Relaxed point defects in Ca5Se6As2Sr2Zn2 (P3m1)

Each is one defect in a periodic cell, named by the atoms that it adds and removes. Nearby atoms may have rearranged, and its site needn't be the most stable one. Unless it was free, the lattice is the bulk crystal's, which may come from another functional.

One Se vacancy (As8Ca20Se23Sr8Zn8), relaxed in r2SCAN+rVV10:
67
Lattice="-8.4737 0 0 4.2368 -7.3384 0 0 0 28.0593" pbc="T T T"
Se -4.199 -4.874 1.619
Se 0.037 -4.873 1.624
Se -6.319 -1.204 1.622
Se -2.081 -1.205 1.621
Ca -2.067 -6.084 3.369
Ca 2.176 -6.086 3.369
Ca -4.185 -2.417 3.364
Ca 0.053 -2.413 3.372
Se -4.168 -7.296 5.015
Se 0.068 -7.304 5.008
Se -6.287 -3.632 5.008
Se -2.062 -3.626 5.009
Ca 0.062 -4.845 6.734
Ca -4.161 -4.834 6.764
Ca -6.253 -1.183 6.752
Ca -2.028 -1.162 6.755
As -2.035 -6.081 8.523
As 2.151 -6.005 8.526
As 0.126 -2.411 8.486
As -4.078 -2.37 8.564
Sr -4.222 -7.313 10.188
Sr -1.91 -3.649 10.269
Sr -6.217 -3.539 10.281
Sr 0.079 -7.249 10.364
Se -1.997 -1.199 12.449
Se -6.469 -0.804 12.438
Se 0.458 -4.766 12.498
Zn -3.215 -5.84 13.107
Zn 2.689 -6.003 13.204
Zn 0.176 -2.342 13.16
Zn -3.066 -3.409 13.323
Zn -6.304 -1.206 14.949
Zn -0.105 -4.956 14.975
Zn -2.151 -1.237 15.077
Zn -4.427 -5.032 15.209
As -4.278 -2.556 15.533
As -2.206 -6.14 15.653
As -0.015 -2.472 15.654
As 1.958 -6.2 15.795
Sr -2.167 -3.712 17.688
Sr 2.062 -3.718 17.718
Sr -4.33 -0.07 17.717
Sr -0.05 -0.047 17.733
Se -4.272 -4.92 19.535
Se -0.05 -4.937 19.52
Se -6.406 -1.276 19.543
Se -2.173 -1.27 19.525
Ca -2.149 -6.141 21.27
Ca 2.088 -6.144 21.261
Ca -4.264 -2.48 21.274
Ca -0.039 -2.483 21.27
Se -2.137 -3.693 22.914
Se 2.097 -3.693 22.908
Se -4.254 -0.02 22.906
Se -0.021 -0.023 22.904
Ca -4.242 -4.904 24.656
Ca -0.002 -4.903 24.657
Ca -6.358 -1.234 24.653
Ca -2.121 -1.232 24.656
Se -2.11 -6.118 26.294
Se 2.127 -6.118 26.296
Se -4.229 -2.448 26.294
Se 0.009 -2.448 26.294
Ca -4.212 -7.329 28.041
Ca 0.024 -7.328 28.043
Ca -6.331 -3.659 28.042
Ca -2.092 -3.659 28.041
